Relaxed structures from a DFT study of C on Si's site next to interstitial H in Si (Fd-3m)

They can include metastable forms and reference structures, such as a clean host or a free molecule. Learned potentials proposed many of the starting structures, and made any amorphous part.

A periodic cell (CHSi511, charge +1), relaxed in r2SCAN:
513
Lattice="21.7769 0 0 0 0 21.7769 0 -21.7769 0" pbc="T T T"
Si 21.774 -21.773 0.001
Si 2.719 -19.052 0.001
Si 13.605 -19.053 0.001
Si 19.048 -19.05 0.007
Si 10.884 -16.333 -0.001
Si 16.328 -16.33 0.005
Si 21.773 -16.326 0.007
Si 8.163 -13.612 -0.002
Si 13.607 -13.609 0.001
Si 19.052 -13.605 0.005
Si -0.002 -10.882 0.001
Si 10.886 -10.888 -0.001
Si 16.331 -10.885 0.001
Si 13.61 -8.164 -0.001
Si 19.055 -8.162 0
Si 16.334 -5.441 -0.002
Si 2.719 -2.718 -0.002
Si 1.359 -20.414 1.362
Si 6.802 -20.415 1.358
Si 12.241 -20.416 1.356
Si 17.69 -20.414 1.366
Si 4.081 -17.693 1.362
Si 9.523 -17.696 1.358
Si 14.968 -17.694 1.364
Si 20.413 -17.691 1.366
Si 1.359 -14.968 1.366
Si 6.801 -14.976 1.357
Si 12.247 -14.972 1.361
Si 17.692 -14.97 1.365
Si 4.081 -12.252 1.359
Si 9.526 -12.251 1.359
Si 14.971 -12.249 1.362
Si 20.416 -12.246 1.365
Si 1.361 -9.519 1.357
Si 6.804 -9.531 1.356
Si 12.249 -9.528 1.359
Si 17.694 -9.525 1.361
Si 4.082 -6.804 1.357
Si 9.528 -6.806 1.357
Si 14.973 -6.804 1.359
Si 20.418 -6.801 1.358
Si 1.36 -4.08 1.359
Si 6.803 -4.081 1.355
Si 12.252 -4.083 1.356
Si 17.697 -4.079 1.358
Si 4.081 -1.359 1.359
Si 9.525 -1.36 1.357
Si 14.974 -1.359 1.358
Si 20.415 -1.359 1.362
Si 13.613 -21.773 2.719
Si -0.001 -19.054 2.724
Si 5.443 -19.054 2.721
Si 10.885 -19.054 2.721
Si 16.331 -19.053 2.728
Si 2.721 -16.332 2.724
Si 8.163 -16.334 2.721
Si 13.608 -16.332 2.724
Si 19.054 -16.332 2.729
Si -0.002 -13.609 2.728
Si 5.441 -13.614 2.72
Si 10.887 -13.611 2.722
Si 16.331 -13.609 2.725
Si 2.719 -10.89 2.72
Si 8.165 -10.89 2.72
Si 13.61 -10.888 2.722
Si 19.054 -10.886 2.724
Si -0.001 -8.163 2.721
Si 5.442 -8.17 2.715
Si 10.888 -8.166 2.72
Si 16.333 -8.164 2.722
Si 2.72 -5.443 2.718
Si 8.166 -5.444 2.715
Si 13.612 -5.443 2.72
Si 19.056 -5.441 2.721
Si -0.001 -2.721 2.721
Si 5.443 -2.721 2.718
Si 10.892 -2.72 2.715
Si 16.336 -2.719 2.721
Si 2.721 0.001 2.721
Si 8.166 0.002 2.718
Si 19.055 0.002 2.724
Si 4.081 -20.415 4.082
Si 9.524 -20.415 4.082
Si 14.976 -20.416 4.091
Si 20.416 -20.415 4.086
Si 1.36 -17.694 4.086
Si 6.802 -17.694 4.085
Si 12.248 -17.695 4.084
Si 17.695 -17.695 4.091
Si 4.081 -14.974 4.087
Si 9.526 -14.974 4.082
Si 14.971 -14.972 4.085
Si 20.417 -14.973 4.091
Si 1.361 -12.254 4.091
Si 6.804 -12.254 4.08
Si 12.249 -12.251 4.083
Si 17.694 -12.249 4.085
Si 4.084 -9.531 4.079
Si 9.529 -9.53 4.08
Si 14.973 -9.528 4.083
Si 20.417 -9.526 4.084
Si 1.36 -6.803 4.083
Si 6.808 -6.811 4.073
Si 12.252 -6.807 4.08
Si 17.696 -6.804 4.082
Si 4.083 -4.084 4.078
Si 9.533 -4.086 4.074
Si 14.976 -4.083 4.08
Si 20.416 -4.08 4.085
Si 1.36 -1.359 4.082
Si 6.806 -1.361 4.077
Si 12.253 -1.362 4.079
Si 17.696 -1.359 4.087
Si 10.894 -21.773 5.438
Si 2.723 -19.055 5.446
Si 8.165 -19.053 5.445
Si 13.611 -19.054 5.447
Si 5.441 -16.335 5.449
Si 10.888 -16.333 5.444
Si 16.333 -16.333 5.448
Si 8.165 -13.613 5.444
Si 13.61 -13.611 5.446
Si 19.055 -13.611 5.448
Si -0.001 -10.889 5.447
Si 5.442 -10.895 5.441
Si 10.888 -10.89 5.444
Si 16.333 -10.888 5.446
Si 2.719 -8.171 5.439
Si 8.166 -8.17 5.441
Si 13.612 -8.166 5.444
Si 19.056 -8.166 5.445
Si 5.445 -5.451 5.432
Si -0.002 -5.442 5.445
Si 10.892 -5.444 5.441
Si 16.336 -5.443 5.444
Si 2.721 -2.724 5.439
Si 8.173 -2.722 5.432
Si 13.617 -2.72 5.441
Si 19.057 -2.719 5.449
Si 0.001 0 5.446
Si 5.446 0.001 5.439
Si 16.346 -21.774 5.457
Si 19.06 -19.056 5.454
Si 0.001 -16.338 5.454
Si 2.72 -13.623 5.457
Si 1.359 -20.414 6.806
Si 6.8 -20.415 6.805
Si 12.25 -20.415 6.808
Si 17.715 -20.418 6.829
Si 4.079 -17.697 6.812
Si 9.526 -17.694 6.806
Si 14.974 -17.696 6.81
Si 20.421 -17.7 6.819
Si 1.363 -14.994 6.829
Si 6.803 -14.973 6.807
Si 12.25 -14.974 6.807
Si 17.695 -14.973 6.81
Si 4.082 -12.254 6.807
Si 9.528 -12.254 6.804
Si 14.973 -12.251 6.807
Si 20.418 -12.252 6.81
Si 1.36 -9.528 6.808
Si 6.807 -9.537 6.799
Si 12.252 -9.53 6.804
Si 17.696 -9.528 6.807
Si 4.091 -6.815 6.795
Si 9.533 -6.811 6.8
Si 14.976 -6.806 6.804
Si 20.416 -6.804 6.807
Si 1.36 -4.078 6.805
Si 6.818 -4.096 6.784
Si 12.259 -4.086 6.799
Si 17.695 -4.081 6.807
Si 4.083 -1.361 6.795
Si 9.538 -1.369 6.794
Si 14.976 -1.36 6.807
Si 20.418 -1.357 6.812
Si 8.184 -21.768 8.148
Si 2.713 -5.461 8.149
Si 5.453 -2.731 8.137
Si 19.088 -21.774 8.204
Si 0.007 -19.062 8.186
Si 5.441 -19.055 8.174
Si 10.887 -19.053 8.168
Si 16.339 -19.056 8.172
Si 2.719 -16.366 8.204
Si 8.165 -16.334 8.167
Si 13.612 -16.334 8.169
Si 19.057 -16.335 8.171
Si 0.001 -13.616 8.172
Si 5.441 -13.615 8.168
Si 10.889 -13.613 8.167
Si 16.334 -13.612 8.17
Si 2.72 -10.892 8.167
Si 8.166 -10.895 8.166
Si 13.612 -10.89 8.167
Si 19.057 -10.889 8.169
Si -0.002 -8.165 8.168
Si 5.445 -8.178 8.16
Si 10.892 -8.17 8.166
Si 16.336 -8.166 8.167
Si 8.171 -5.449 8.161
Si 13.617 -5.444 8.166
Si 19.056 -5.443 8.167
Si -0.001 -2.719 8.173
Si 10.9 -2.722 8.16
Si 16.337 -2.718 8.168
Si 2.725 -0.003 8.159
Si 13.614 0.002 8.167
Si 4.065 -20.416 9.529
Si 9.527 -20.415 9.532
Si 14.974 -20.415 9.53
Si 6.801 -17.692 9.531
Si 12.248 -17.694 9.531
Si 17.703 -17.7 9.534
Si 4.079 -14.976 9.532
Si 9.525 -14.973 9.529
Si 14.975 -14.976 9.531
Si 20.421 -14.98 9.533
Si 1.36 -12.252 9.53
Si 6.803 -12.255 9.529
Si 12.252 -12.254 9.528
Si 17.698 -12.253 9.531
Si 4.083 -9.532 9.526
Si 9.533 -9.537 9.525
Si 14.976 -9.531 9.528
Si 20.416 -9.526 9.531
Si 1.36 -6.805 9.533
Si 6.818 -6.825 9.515
Si 12.259 -6.811 9.525
Si 17.695 -6.804 9.529
Si 4.122 -4.122 9.488
Si 9.548 -4.096 9.514
Si 14.977 -4.081 9.529
Si 20.414 -4.079 9.531
Si 6.847 -1.401 9.486
Si 12.255 -1.361 9.526
Si 17.698 -1.357 9.533
Si 1.36 -1.343 9.529
Si 20.471 -20.424 9.586
Si 1.369 -17.749 9.585
Si 5.5 -21.752 10.833
Si 2.695 -2.776 10.834
Si 16.335 -21.774 10.892
Si 8.159 -19.055 10.891
Si 13.611 -19.054 10.889
Si 19.066 -19.06 10.899
Si 0.005 -16.343 10.899
Si 5.441 -16.332 10.891
Si 10.883 -16.335 10.891
Si 16.338 -16.337 10.892
Si 2.72 -13.612 10.892
Si 8.164 -13.615 10.892
Si 13.612 -13.614 10.891
Si 19.059 -13.616 10.892
Si -0.001 -10.889 10.889
Si 5.443 -10.892 10.889
Si 10.892 -10.895 10.89
Si 16.337 -10.89 10.891
Si 2.721 -8.171 10.887
Si 8.173 -8.178 10.888
Si 13.617 -8.17 10.891
Si 19.057 -8.161 10.891
Si 5.453 -5.473 10.879
Si 10.9 -5.451 10.888
Si -0.001 -5.436 10.892
Si 16.337 -5.442 10.892
Si 8.196 -2.731 10.879
Si 13.614 -2.721 10.889
Si 19.054 -2.719 10.892
Si 10.894 0.001 10.886
Si 2.72 -19.13 10.99
Si 0.075 0.001 10.99
Si 4.39 -1.668 11.942
Si 6.806 -9.532 12.249
Si 12.253 -9.531 12.249
Si 4.083 -6.815 12.249
Si 9.537 -6.815 12.241
Si 6.845 -4.122 12.21
Si 12.255 -4.084 12.249
Si 9.538 -1.361 12.249
Si 6.803 -20.416 12.268
Si 12.251 -20.415 12.251
Si 17.694 -20.414 12.255
Si 4.08 -17.691 12.253
Si 9.52 -17.697 12.253
Si 14.971 -17.693 12.252
Si 20.428 -17.706 12.259
Si 1.359 -14.972 12.255
Si 6.8 -14.976 12.253
Si 12.245 -14.974 12.251
Si 17.699 -14.977 12.254
Si 4.081 -12.251 12.251
Si 9.525 -12.254 12.25
Si 14.974 -12.252 12.251
Si 20.415 -12.249 12.252
Si 1.36 -9.529 12.251
Si 17.696 -9.524 12.251
Si 14.976 -6.804 12.251
Si 20.418 -6.798 12.254
Si 1.36 -4.081 12.268
Si 17.698 -4.078 12.253
Si 14.973 -1.359 12.251
Si 20.413 -1.358 12.253
Si 1.462 -20.517 12.502
H 3.15 -0.43 13.181
Si 19.056 -21.769 13.619
Si 0.002 -19.057 13.647
Si 5.342 -19.13 13.612
Si 10.886 -19.055 13.61
Si 16.331 -19.052 13.614
Si 8.128 -16.366 13.613
Si 2.714 -16.334 13.618
Si 13.608 -16.332 13.612
Si 19.061 -16.339 13.618
Si 5.44 -13.612 13.613
Si 10.875 -13.623 13.613
Si 16.335 -13.613 13.613
Si 21.774 -13.609 13.614
Si 2.721 -10.889 13.612
Si 8.165 -10.892 13.612
Si 13.612 -10.89 13.613
Si 19.055 -10.886 13.612
Si 0.001 -8.164 13.61
Si 5.446 -8.171 13.611
Si 10.893 -8.171 13.614
Si 16.345 -8.153 13.613
Si 2.724 -5.451 13.608
Si 8.183 -5.461 13.619
Si 13.614 -5.444 13.612
Si 19.088 -5.406 13.613
Si 5.498 -2.776 13.637
Si 10.894 -2.724 13.611
Si 16.334 -2.718 13.613
Si 0.075 -2.619 13.613
Si 8.173 -0.003 13.607
Si 13.611 0.001 13.612
C 2.506 -21.561 13.826
Si 3.83 -20.517 14.87
Si 1.462 -1.107 14.871
Si 9.526 -20.414 14.973
Si 14.97 -20.414 14.973
Si 20.392 -20.394 14.993
Si 1.339 -17.669 14.994
Si 6.747 -17.749 14.963
Si 12.246 -17.694 14.972
Si 17.684 -17.686 14.976
Si 4.077 -14.972 14.974
Si 9.503 -14.993 14.969
Si 14.966 -14.968 14.973
Si 20.407 -14.962 14.976
Si 6.802 -12.252 14.972
Si 12.241 -12.254 14.971
Si 1.359 -12.249 14.973
Si 17.69 -12.244 14.973
Si 4.081 -9.529 14.972
Si 9.524 -9.528 14.972
Si 14.976 -9.519 14.971
Si 20.416 -9.524 14.972
Si 1.359 -6.804 14.973
Si 6.8 -6.805 14.972
Si 12.25 -6.803 14.972
Si 17.715 -6.782 14.969
Si 4.064 -4.081 14.972
Si 9.527 -4.078 14.973
Si 14.974 -4.08 14.973
Si 20.471 -4.025 14.963
Si 12.251 -1.359 14.972
Si 17.694 -1.355 14.974
Si 6.804 -1.343 14.972
Si 16.331 -21.773 16.335
Si 0.002 -21.74 16.33
Si 2.685 -19.057 16.33
Si 8.147 -19.062 16.325
Si 13.608 -19.054 16.333
Si 19.034 -19.038 16.349
Si 5.433 -16.343 16.327
Si 10.879 -16.338 16.331
Si 16.325 -16.326 16.336
Si 21.76 -16.312 16.349
Si 2.719 -13.609 16.335
Si 8.16 -13.616 16.331
Si 13.604 -13.609 16.334
Si 19.048 -13.603 16.337
Si -0.001 -10.886 16.333
Si 5.443 -10.889 16.333
Si 10.885 -10.889 16.333
Si 16.331 -10.882 16.334
Si 2.722 -8.164 16.332
Si 8.164 -8.165 16.334
Si 13.611 -8.163 16.333
Si 19.06 -8.157 16.331
Si 0.007 -5.424 16.325
Si 5.44 -5.436 16.333
Si 10.887 -5.442 16.334
Si 16.339 -5.438 16.332
Si 8.159 -2.719 16.333
Si 13.611 -2.721 16.333
Si 19.065 -2.711 16.327
Si 2.72 -2.619 16.257
Si 5.342 0.001 16.257
Si 10.886 0 16.332
Si 6.747 -20.424 17.638
Si 1.369 -4.024 17.638
Si 1.339 -20.394 17.718
Si 12.246 -20.415 17.693
Si 17.684 -20.411 17.702
Si 4.074 -17.706 17.681
Si 9.514 -17.699 17.688
Si 14.967 -17.691 17.696
Si 20.404 -17.682 17.705
Si 1.356 -14.962 17.702
Si 6.799 -14.98 17.688
Si 12.241 -14.973 17.692
Si 17.687 -14.965 17.697
Si 9.523 -12.252 17.691
Si 4.081 -12.249 17.694
Si 14.968 -12.246 17.693
Si 20.413 -12.245 17.696
Si 1.36 -9.524 17.693
Si 6.801 -9.525 17.693
Si 12.248 -9.526 17.692
Si 17.695 -9.52 17.692
Si 4.079 -6.798 17.691
Si 9.526 -6.804 17.694
Si 14.974 -6.801 17.692
Si 20.421 -6.791 17.688
Si 6.801 -4.079 17.695
Si 12.248 -4.08 17.694
Si 17.702 -4.077 17.688
Si 4.079 -1.358 17.696
Si 9.52 -1.357 17.691
Si 14.971 -1.359 17.694
Si 20.427 -1.352 17.682
Si 8.128 -21.774 19.021
Si 19.061 -21.769 19.048
Si 5.433 -19.06 19.043
Si 10.879 -19.056 19.049
Si 2.714 -16.339 19.048
Si 0.001 -8.157 19.049
Si 2.719 -5.406 19.021
Si 0.005 -2.711 19.044
Si 2.714 -21.769 19.053
Si 16.325 -19.05 19.061
Si 21.76 -19.038 19.075
Si 8.161 -16.335 19.052
Si 13.604 -16.332 19.055
Si 19.045 -16.323 19.064
Si 5.44 -13.616 19.05
Si 10.884 -13.611 19.054
Si 16.327 -13.605 19.057
Si 21.773 -13.603 19.061
Si 2.72 -10.886 19.055
Si 8.163 -10.889 19.053
Si 13.608 -10.886 19.055
Si 19.054 -10.882 19.055
Si 5.441 -8.161 19.052
Si 10.888 -8.166 19.054
Si 16.333 -8.162 19.055
Si 8.165 -5.443 19.053
Si 13.612 -5.441 19.053
Si 19.057 -5.439 19.052
Si 5.44 -2.719 19.055
Si 10.883 -2.719 19.052
Si 16.338 -2.718 19.051
Si 13.608 0.002 19.055
Si 4.077 -20.414 20.415
Si 9.504 -20.418 20.394
Si 14.966 -20.414 20.419
Si 20.407 -20.411 20.425
Si 1.356 -17.686 20.425
Si 6.799 -17.7 20.407
Si 12.242 -17.695 20.414
Si 17.687 -17.69 20.422
Si 4.078 -14.978 20.41
Si 9.523 -14.973 20.414
Si 14.967 -14.97 20.417
Si 20.412 -14.965 20.422
Si 6.801 -12.253 20.412
Si 1.359 -12.244 20.419
Si 12.247 -12.249 20.415
Si 17.692 -12.245 20.417
Si 4.081 -9.524 20.413
Si 9.526 -9.528 20.413
Si 14.971 -9.525 20.415
Si 20.417 -9.52 20.414
Si 1.363 -6.782 20.394
Si 6.803 -6.803 20.414
Si 12.25 -6.804 20.413
Si 17.695 -6.801 20.414
Si 4.079 -4.078 20.412
Si 9.525 -4.081 20.414
Si 14.975 -4.079 20.412
Si 20.421 -4.077 20.407
Si 1.359 -1.355 20.415
Si 6.799 -1.357 20.412
Si 12.245 -1.359 20.413
Si 17.699 -1.356 20.41
Si 5.44 -21.774 21.775
Si 10.875 -21.774 21.764
Si 16.335 -21.774 21.774
Si 8.16 -19.056 21.77
Si 5.44 -16.337 21.771
Si 2.719 -13.613 21.774
Si 5.441 -10.89 21.772
Si 2.719 -8.153 21.764
Si 8.165 -8.166 21.774
Si 0.001 -5.438 21.771
Si 5.44 -5.442 21.772
Si 10.889 -5.443 21.774
Si 8.164 -2.718 21.772
Si 13.612 -2.719 21.773
Si 19.059 -2.718 21.772
